Relaxed structures from a DFT study of Ti(OiPr)4 adsorbed on hydroxylated anatase TiO2(001), with 4.7 terminal OH per nm²

They can include metastable forms and reference structures, such as a clean host or a free molecule. Learned potentials proposed many of the starting structures, and made any amorphous part.

A slab (C12H52O160Ti73), relaxed in r2SCAN+rVV10 with the first 126 atoms held:
297
Lattice="16.0162 0 0 0 16.0162 0 0 0 36" pbc="T T F"
H 9.958 5.551 5
H 1.95 13.559 5
H 14.754 0.463 5.51
H 6.746 8.471 5.51
H 10.25 1.409 5.616
H 2.242 9.417 5.616
O 10.219 4.954 5.709
H 6.497 6.484 5.725
O 2.211 12.962 5.709
H 14.505 14.492 5.725
H 12.298 1.502 5.768
O 13.131 2.053 5.821
H 9.249 3.735 5.76
O 5.84 5.739 5.788
O 7.384 7.803 5.818
H 4.29 9.51 5.768
O 5.123 10.061 5.821
H 1.241 11.743 5.76
O 13.848 13.747 5.788
O 15.392 15.811 5.818
O 10.915 0.749 5.883
O 8.667 2.93 5.881
O 2.907 8.757 5.883
O 0.658 10.938 5.881
O 6.492 1.167 6.598
O 1.571 1.506 6.622
O 3.839 3.863 6.621
O 14.852 4.218 6.598
O 1.2 6.479 6.627
O 14.5 9.176 6.598
O 9.579 9.515 6.622
O 11.848 11.871 6.621
O 6.844 12.226 6.598
O 9.208 14.487 6.627
O 12.167 6.858 6.658
O 4.159 14.866 6.658
Ti 13.693 2.987 7.22
Ti 5.073 5.052 7.205
Ti 11.011 5.653 7.233
Ti 5.685 10.995 7.22
Ti 13.081 13.06 7.205
Ti 3.003 13.661 7.233
Ti 0.365 0.361 7.269
Ti 7.715 2.343 7.252
Ti 2.356 7.69 7.28
Ti 8.373 8.369 7.269
Ti 15.723 10.351 7.252
Ti 10.364 15.698 7.28
Ti 5.368 0.027 7.417
Ti 2.706 2.705 7.414
Ti 0.011 5.345 7.405
Ti 13.376 8.035 7.417
Ti 10.714 10.713 7.414
Ti 8.019 13.353 7.405
O 12.133 4.129 7.643
O 9.47 6.822 7.65
O 4.125 12.137 7.643
O 1.462 14.83 7.65
O 6.531 3.824 7.693
O 3.888 6.589 7.657
O 14.539 11.832 7.693
O 11.896 14.597 7.657
O 9.057 1.023 7.778
O 4.028 1.355 7.785
O 14.994 1.624 7.752
O 1.326 3.99 7.78
O 14.694 6.686 7.775
O 1.049 9.031 7.778
O 12.036 9.363 7.785
O 6.986 9.632 7.752
O 9.335 11.998 7.78
O 6.686 14.694 7.775
O 0.06 0.046 9.237
O 10.711 0.019 9.233
O 8.052 2.701 9.218
O 13.377 2.707 9.204
O 5.367 5.364 9.187
O 10.733 5.395 9.197
O 2.703 8.027 9.233
O 8.069 8.054 9.237
O 0.044 10.709 9.218
O 5.369 10.715 9.204
O 2.725 13.403 9.197
O 13.375 13.373 9.187
O 5.392 0.047 9.333
O 2.711 2.708 9.337
O 0.035 5.372 9.328
O 13.4 8.055 9.333
O 10.719 10.716 9.337
O 8.043 13.38 9.328
Ti 6.707 4.029 9.633
Ti 12.032 4.013 9.639
Ti 4.057 6.707 9.639
Ti 9.362 6.693 9.65
Ti 4.024 12.021 9.639
Ti 14.715 12.037 9.633
Ti 1.354 14.701 9.65
Ti 12.065 14.715 9.639
Ti 4.034 1.363 9.728
Ti 9.363 1.35 9.663
Ti 14.718 1.375 9.658
Ti 1.37 4.038 9.727
Ti 14.708 6.693 9.728
Ti 1.355 9.358 9.663
Ti 6.71 9.383 9.658
Ti 12.042 9.371 9.728
Ti 9.378 12.046 9.727
Ti 6.7 14.701 9.728
O 2.705 0.021 10.096
O 8.034 0.018 10.125
O 13.389 0.027 10.058
O 0.03 2.708 10.119
O 5.373 2.7 10.103
O 10.705 2.7 10.059
O 2.707 5.369 10.093
O 8.041 5.367 10.06
O 13.372 5.361 10.093
O 0.026 8.026 10.125
O 5.381 8.035 10.058
O 10.713 8.029 10.096
O 2.697 10.708 10.059
O 8.038 10.716 10.119
O 13.381 10.708 10.103
O 0.033 13.375 10.06
O 5.364 13.369 10.093
O 10.715 13.377 10.093
O 12.052 4.02 11.603
O 9.37 6.685 11.632
O 6.695 9.368 11.646
O 4.041 12.027 11.609
O 1.363 14.699 11.635
O 4.04 1.356 11.684
O 9.387 1.362 11.691
O 14.698 1.36 11.654
O 1.366 4.04 11.694
O 6.717 4.023 11.681
O 4.049 6.703 11.671
O 14.704 6.694 11.694
O 1.356 9.388 11.695
O 12.029 9.38 11.69
O 9.381 12.023 11.67
O 14.715 12.052 11.681
O 6.704 14.698 11.698
O 12.065 14.704 11.671
Ti 2.703 0.004 12.02
Ti 0.014 2.699 12.033
Ti 13.359 5.367 12.03
Ti 10.685 8.03 12.037
Ti 8.039 10.681 12.047
Ti 5.374 13.347 12.029
Ti 8.066 0.048 12.122
Ti 13.363 0.02 12.098
Ti 5.394 2.709 12.119
Ti 10.721 2.709 12.077
Ti 2.72 5.399 12.113
Ti 8.032 5.357 12.099
Ti 5.383 8.027 12.111
Ti 0.036 8.065 12.127
Ti 2.718 10.7 12.079
Ti 13.383 10.724 12.129
Ti 0.026 13.354 12.089
Ti 10.72 13.368 12.097
O 1.351 1.343 12.409
O 14.688 4.011 12.43
O 12.029 6.687 12.429
O 9.34 9.335 12.447
O 6.694 12.017 12.439
O 4.027 14.691 12.417
O 12.057 1.345 12.543
O 4.03 4.027 12.548
O 9.396 4.027 12.502
O 1.364 6.703 12.542
O 6.708 6.681 12.526
O 4.02 9.366 12.521
O 1.383 12.072 12.505
O 9.374 14.709 12.531
O 14.751 14.74 12.544
O 6.709 1.352 12.571
O 14.702 9.375 12.568
O 12.053 12.059 12.55
O 2.724 0.052 13.977
O 0.022 2.679 13.984
O 11.033 3.012 13.967
O 13.359 5.341 13.986
O 10.694 8.016 13.979
O 5.558 8.246 14.033
O 8.031 10.695 14
O 2.966 10.998 13.988
O 10.386 13.07 13.989
O 5.333 13.337 13.976
O 13.479 0.11 14.11
O 5.2 2.547 14.07
O 2.588 5.251 14.084
O 8.241 5.491 14.055
O 15.903 7.886 14.083
O 13.184 10.552 14.078
O 0.165 13.479 14.086
O 7.96 15.919 14.118
Ti 1.365 1.354 14.299
Ti 14.689 4.018 14.342
Ti 4.059 14.712 14.332
Ti 12.041 6.709 14.355
Ti 9.338 9.329 14.396
Ti 6.694 12.013 14.364
Ti 12.343 1.682 14.511
Ti 3.734 3.734 14.509
Ti 9.731 4.362 14.471
Ti 1.041 6.401 14.515
Ti 6.996 6.974 14.529
Ti 4.348 9.693 14.494
Ti 11.674 11.7 14.53
Ti 1.713 12.383 14.46
Ti 9.043 14.366 14.487
Ti 15.002 15.013 14.49
Ti 6.418 1.066 14.55
Ti 14.388 9.076 14.556
O 0.201 0.163 15.07
O 2.513 2.574 15.059
O 15.894 5.181 15.096
O 13.2 7.848 15.15
O 7.818 13.225 15.136
O 2.849 13.597 15.129
O 5.225 15.849 15.13
O 13.584 2.832 15.157
O 10.882 5.553 15.157
O 8.209 8.188 15.211
O 10.513 10.481 15.179
O 5.544 10.872 15.178
O 6.15 6.141 15.756
O 11.359 1.131 15.886
O 9.178 3.296 15.865
H 5.268 5.079 15.902
O 3.434 9.046 15.864
O 1.115 11.411 15.917
O 12.235 12.655 15.922
O 10.109 14.908 15.895
H 10.845 0.272 15.958
O 7.068 1.833 15.995
H 7.825 2.481 16.031
O 1.778 7.118 16.023
H 2.806 8.267 15.974
O 15.087 9.822 15.985
H 15.819 10.492 16.022
H 13.038 13.244 15.984
O 14.325 14.162 15.996
H 9.841 2.619 16.103
O 4.474 4.399 16.094
H 10.769 14.237 16.149
H 1.775 10.766 16.222
H 14.957 13.672 16.536
H 4.174 1.527 16.611
H 1.938 6.474 16.763
H 0.485 3.28 16.88
H 5.149 6.543 16.905
H 1.811 0.967 17.219
H 2.89 15.592 17.416
O 4.47 6.518 17.639
C 3.87 1.479 17.661
H -0.001 5.589 17.74
C 2.656 0.577 17.787
H 4.81 8.517 17.806
C 0.265 3.471 17.932
O 1.977 5.186 17.866
O 3.518 2.799 18.047
Ti 3.688 4.566 17.999
H 15.215 3.305 18.102
H 5.336 16.006 18.143
C 0.64 4.894 18.295
H 5.901 1.642 18.36
C 5.043 0.984 18.486
H 0.831 2.76 18.536
C 4.713 7.676 18.498
H 6.835 7.3 18.588
H 2.349 0.491 18.832
H 2.604 8.024 18.758
C 6.003 7.49 19.269
C 3.498 7.893 19.369
H 4.775 0.927 19.543
O 4.316 4.751 19.683
C 0.517 5.167 19.781
H 6.228 8.398 19.832
H 6.427 3.198 20.026
H 0.806 6.192 20.013
H 5.915 6.654 19.962
H 3.351 7.05 20.044
H 3.639 8.797 19.964
H 15.505 5.012 20.11
H 1.165 4.486 20.339
H 4.011 2.964 20.626
C 4.541 3.911 20.804
C 6.029 3.639 20.94
H 6.567 4.568 21.14
H 6.216 2.949 21.765
H 2.911 4.801 21.914
C 3.973 4.589 22.04
H 4.494 5.532 22.221
H 4.098 3.951 22.916

The free adsorbate (C12H28O4Ti), relaxed in r2SCAN+rVV10:
45
C12H28O4Ti
Ti 0.196 -0.001 -0.725
C -0.376 -0.67 2.913
C 0.955 -0.479 2.205
C 1.668 -1.797 1.957
O 0.745 0.197 0.981
H -0.865 0.291 3.076
H -1.032 -1.295 2.302
H -0.236 -1.156 3.88
H 1.596 0.17 2.818
H 1.043 -2.447 1.341
H 2.61 -1.628 1.434
H 1.88 -2.305 2.9
C -2.903 1.767 0.377
C -1.817 2.326 -0.528
C -0.922 3.315 0.199
O -1.042 1.268 -1.056
H -3.532 1.062 -0.167
H -2.448 1.245 1.222
H -3.534 2.57 0.763
H -2.288 2.829 -1.383
H -0.162 3.711 -0.475
H -1.507 4.15 0.59
H -0.42 2.818 1.033
C -2.866 -1.88 -1.03
C -1.52 -2.557 -1.229
C -1.352 -3.779 -0.342
O -0.471 -1.653 -0.965
H -3.682 -2.561 -1.279
H -2.977 -1.572 0.013
H -2.944 -0.993 -1.659
H -1.426 -2.865 -2.279
H -1.45 -3.495 0.709
H -0.369 -4.225 -0.49
H -2.113 -4.527 -0.57
C 3.865 0.425 -1.009
C 2.797 0.971 -1.943
C 2.496 2.436 -1.67
O 1.622 0.197 -1.826
H 4.803 0.971 -1.13
H 4.046 -0.63 -1.215
H 3.534 0.526 0.027
H 3.141 0.865 -2.982
H 3.382 3.054 -1.835
H 1.697 2.789 -2.323
H 2.178 2.563 -0.631
